Relaxed structures from a DFT study of the fcc Cu(111) / about 10 Å of melt-quenched Ta3SiN2 / fcc Cu(111) junction

They can include metastable forms and reference structures, such as a clean host or a free molecule. Learned potentials proposed many of the starting structures, and made any amorphous part.

One of the parted halves (Cu56), relaxed in r2SCAN with the first 28 atoms held:
56
Lattice="8.7588 0 0 2.1897 8.8496 0 0 0 42" pbc="T T F"
Cu 2.92 0 6.5
Cu 7.299 0 6.5
Cu 0.73 1.264 6.5
Cu 5.109 1.264 6.5
Cu 2.92 2.528 6.5
Cu 7.299 2.528 6.5
Cu 5.109 3.793 6.5
Cu 9.489 3.793 6.5
Cu 2.92 5.057 6.5
Cu 7.299 5.057 6.5
Cu 5.109 6.321 6.5
Cu 9.489 6.321 6.5
Cu 2.92 7.585 6.5
Cu 7.299 7.585 6.5
Cu 1.46 0 8.564
Cu 5.839 0 8.564
Cu 3.65 1.264 8.564
Cu 8.029 1.264 8.564
Cu 1.46 2.528 8.564
Cu 5.839 2.528 8.564
Cu 3.65 3.793 8.564
Cu 8.029 3.793 8.564
Cu 1.46 5.057 8.564
Cu 5.839 5.057 8.564
Cu 3.65 6.321 8.564
Cu 8.029 6.321 8.564
Cu 5.839 7.585 8.564
Cu 10.219 7.585 8.564
Cu 4.374 0.001 10.618
Cu 8.753 0.001 10.618
Cu 2.184 1.264 10.619
Cu 6.563 1.265 10.618
Cu 4.374 2.528 10.618
Cu 8.754 2.529 10.619
Cu 2.184 3.793 10.618
Cu 6.564 3.793 10.619
Cu 4.374 5.057 10.618
Cu 8.754 5.057 10.618
Cu 2.185 6.322 10.619
Cu 6.564 6.322 10.618
Cu 4.374 7.586 10.618
Cu 8.753 7.586 10.619
Cu 0.723 1.262 12.659
Cu 5.104 1.262 12.658
Cu 2.914 2.526 12.659
Cu 7.293 2.525 12.659
Cu 5.102 3.79 12.657
Cu 9.483 3.79 12.659
Cu 2.913 5.055 12.658
Cu 7.294 5.055 12.657
Cu 5.102 6.319 12.657
Cu 9.482 6.319 12.659
Cu 2.913 7.583 12.659
Cu 7.293 7.584 12.658
Cu 5.103 8.848 12.659
Cu 9.483 8.847 12.66

One of the parted halves (Cu84N18Si9Ta27), relaxed in r2SCAN with the first 28 atoms held:
138
Lattice="8.7588 0 0 2.1897 8.8496 0 0 0 42" pbc="T T F"
Cu 0.42 0.666 32.717
Cu 4.799 0.666 32.717
Cu 2.609 1.93 32.717
Cu 6.989 1.93 32.717
Cu 4.799 3.194 32.717
Cu 9.178 3.194 32.717
Cu 2.609 4.458 32.717
Cu 6.989 4.458 32.717
Cu 4.799 5.722 32.717
Cu 9.178 5.722 32.717
Cu 2.609 6.987 32.717
Cu 6.989 6.987 32.717
Cu 4.799 8.251 32.717
Cu 9.178 8.251 32.717
Cu 3.339 0.666 34.781
Cu 7.719 0.666 34.781
Cu 1.149 1.93 34.781
Cu 5.529 1.93 34.781
Cu 3.339 3.194 34.781
Cu 7.719 3.194 34.781
Cu 1.149 4.458 34.781
Cu 5.529 4.458 34.781
Cu 3.339 5.722 34.781
Cu 7.719 5.722 34.781
Cu 5.529 6.987 34.781
Cu 9.908 6.987 34.781
Cu 3.339 8.251 34.781
Cu 7.719 8.251 34.781
Cu 8.596 3.434 14.093
Cu 6.386 4.741 14.296
Cu 6.415 2.347 14.849
Cu 1.835 4.763 14.781
Cu 6.324 7.307 14.763
Cu 8.442 5.926 14.93
Cu 4.131 6.105 14.948
Cu 4.296 1.014 15.026
Cu 4.199 3.699 15.032
Cu 8.497 1.058 15.095
Cu 1.918 7.242 15.135
Cu 4.103 8.602 15.223
Cu 8.553 8.527 15.306
Cu 1.879 2.298 15.567
Ta 8.418 3.532 16.53
Ta 5.976 5.325 16.7
Si 3.794 2.325 16.865
Ta 5.98 8.445 17.132
Ta 2.678 4.717 17.166
Ta 6.206 1.537 17.4
Ta 8.931 6.486 17.41
Ta 2.364 8.711 17.382
N 6.584 3.666 17.682
N 6.898 6.777 17.715
N 9.086 8.534 17.727
N 2.236 6.631 17.862
N 8.386 1.886 17.975
N 4.528 5.477 18.093
N 2.123 0.174 18.292
Ta 1.628 2.292 18.528
Ta 4.676 3.547 18.916
N 8.624 5.098 18.958
N 2.537 4.139 19.177
Ta 3.96 7.117 19.191
Ta 7.677 3.353 19.447
N 5.708 1.733 19.517
Ta 3.725 0.666 19.689
Ta 7.239 6.681 19.822
N 2.193 8.18 19.772
Ta 6.811 0 19.887
Ta 1.582 5.994 19.908
N 9.361 2.649 20.447
N 3.45 6.135 21.019
Ta 0.702 0.68 21.145
Ta 2.541 3.299 21.052
Si 6.097 4.725 21.145
Ta 5.432 2.26 21.681
N 1.253 4.948 21.774
Si 8.617 6.185 21.937
Ta 5.012 7.221 21.918
Si 7.266 8.427 21.878
Si 3.017 1.035 22.192
Ta 8.532 3.467 22.25
Si 7.235 0.391 22.462
Ta 2.997 5.517 22.949
N 8.804 1.489 23.057
N 8 5.393 23.454
Ta 5.981 4.542 23.712
N 5.293 2.564 23.888
Ta 3.08 8.466 23.86
Ta 1.565 2.424 24.194
N 1.963 6.746 24.162
Ta 8.84 7.376 24.186
Ta 4.283 0.7 24.262
Ta 7.216 1.911 24.46
Si 3.788 3.495 24.505
Si 5.368 7.019 24.465
Si 8.547 4.319 24.769
Cu 2.546 6.964 26.233
Cu 0.4 0.733 26.323
Cu 4.774 5.628 26.281
Cu 6.984 7.08 26.304
Cu 4.735 8.314 26.294
Cu 2.541 4.376 26.401
Cu 2.731 1.88 26.493
Cu 6.96 4.44 26.48
Cu 9.218 8.383 26.548
Cu 9.187 3.125 26.622
Cu 4.844 3.175 26.63
Cu 9.122 5.761 26.552
Cu 4.903 0.693 26.718
Cu 6.985 1.963 26.929
Cu 3.337 5.722 28.4
Cu 5.531 6.985 28.439
Cu 3.337 8.232 28.425
Cu 9.944 6.987 28.535
Cu 3.323 0.62 28.59
Cu 1.165 1.9 28.586
Cu 3.312 3.193 28.608
Cu 1.165 4.477 28.592
Cu 5.528 4.495 28.578
Cu 7.7 5.754 28.562
Cu 7.748 8.217 28.635
Cu 7.77 0.637 28.709
Cu 7.749 3.272 28.72
Cu 5.487 1.952 28.768
Cu 1.863 0.632 30.635
Cu 4.062 4.467 30.627
Cu 1.911 5.722 30.624
Cu 6.261 5.736 30.636
Cu 4.08 6.972 30.568
Cu 6.255 8.23 30.646
Cu 6.259 0.652 30.699
Cu 4.025 1.916 30.695
Cu 8.456 1.934 30.691
Cu 1.868 3.188 30.657
Cu 6.256 3.218 30.706
Cu 8.469 4.495 30.687
Cu 8.476 6.976 30.657
Cu 10.667 8.216 30.661
